Relaxed structures: Y2Hf2Rh3

In Y2Hf2Rh3, every Hf atom was replaced by Ti, Zr or Ta. Each began in the structure of Y2Hf2Rh3, and the atoms and the lattice relaxed within its symmetry.

Y2Hf2Rh3 (R-3m), relaxed in PBEsol (GPAW):
{"group": "R-3m", "cell": {"a": 4.529, "c": 24.422}, "sites": [["Hf", "6c", 0, 0, 0.3737], ["Rh", "3a", 0, 0, 0], ["Rh", "6c", 0, 0, 0.2618], ["Y", "6c", 0, 0, 0.1231]]}

Y2Hf2Rh3 (R-3m), relaxed in BEEF-vdW (VASP):
{"group": "R-3m", "cell": {"a": 4.588, "c": 24.754}, "sites": [["Hf", "6c", 0, 0, 0.3734], ["Rh", "3a", 0, 0, 0], ["Rh", "6c", 0, 0, 0.2617], ["Y", "6c", 0, 0, 0.1229]]}

Y2Ti2Rh3 (R-3m), relaxed in PBEsol (GPAW):
{"group": "R-3m", "cell": {"a": 4.312, "c": 25.415}, "sites": [["Rh", "3a", 0, 0, 0], ["Rh", "6c", 0, 0, 0.2691], ["Ti", "6c", 0, 0, 0.3713], ["Y", "6c", 0, 0, 0.1192]]}

Y2Ti2Rh3 (R-3m), relaxed in BEEF-vdW (VASP):
{"group": "R-3m", "cell": {"a": 4.368, "c": 25.828}, "sites": [["Rh", "3a", 0, 0, 0], ["Rh", "6c", 0, 0, 0.269], ["Ti", "6c", 0, 0, 0.3712], ["Y", "6c", 0, 0, 0.1192]]}

Y2Zr2Rh3 (R-3m), relaxed in PBEsol (GPAW):
{"group": "R-3m", "cell": {"a": 4.559, "c": 24.107}, "sites": [["Rh", "3a", 0, 0, 0], ["Rh", "6c", 0, 0, 0.2599], ["Y", "6c", 0, 0, 0.1243], ["Zr", "6c", 0, 0, 0.3748]]}

Y2Zr2Rh3 (R-3m), relaxed in BEEF-vdW (VASP):
{"group": "R-3m", "cell": {"a": 4.633, "c": 24.42}, "sites": [["Rh", "3a", 0, 0, 0], ["Rh", "6c", 0, 0, 0.2594], ["Y", "6c", 0, 0, 0.1242], ["Zr", "6c", 0, 0, 0.3746]]}

Y2Ta2Rh3 (R-3m), relaxed in PBEsol (GPAW):
{"group": "R-3m", "cell": {"a": 4.417, "c": 25.11}, "sites": [["Rh", "3a", 0, 0, 0], ["Rh", "6c", 0, 0, 0.2689], ["Ta", "6c", 0, 0, 0.3736], ["Y", "6c", 0, 0, 0.1217]]}

Y2Ta2Rh3 (R-3m), relaxed in BEEF-vdW (VASP):
{"group": "R-3m", "cell": {"a": 4.472, "c": 25.456}, "sites": [["Rh", "3a", 0, 0, 0], ["Rh", "6c", 0, 0, 0.269], ["Ta", "6c", 0, 0, 0.3735], ["Y", "6c", 0, 0, 0.1216]]}

Y2Ti2Rh3 (R-3m), held on the lattice of Y2Hf2Rh3, relaxed in r2SCAN (VASP):
{"group": "R-3m", "cell": {"a": 4.548, "c": 24.765}, "sites": [["Rh", "3a", 0, 0, 0], ["Rh", "6c", 0, 0, 0.269], ["Ti", "6c", 0, 0, 0.3701], ["Y", "6c", 0, 0, 0.1166]]}

Y2Ti2Rh3 (R-3m), held on the lattice of Y2Hf2Rh3, relaxed in PBEsol (GPAW):
{"group": "R-3m", "cell": {"a": 4.531, "c": 24.393}, "sites": [["Rh", "3a", 0, 0, 0], ["Rh", "6c", 0, 0, 0.2687], ["Ti", "6c", 0, 0, 0.3707], ["Y", "6c", 0, 0, 0.1175]]}

Y2Ti2Rh3 (R-3m), held on the lattice of Y2Hf2Rh3, relaxed in BEEF-vdW (VASP):
{"group": "R-3m", "cell": {"a": 4.588, "c": 24.754}, "sites": [["Rh", "3a", 0, 0, 0], ["Rh", "6c", 0, 0, 0.2683], ["Ti", "6c", 0, 0, 0.3706], ["Y", "6c", 0, 0, 0.1175]]}
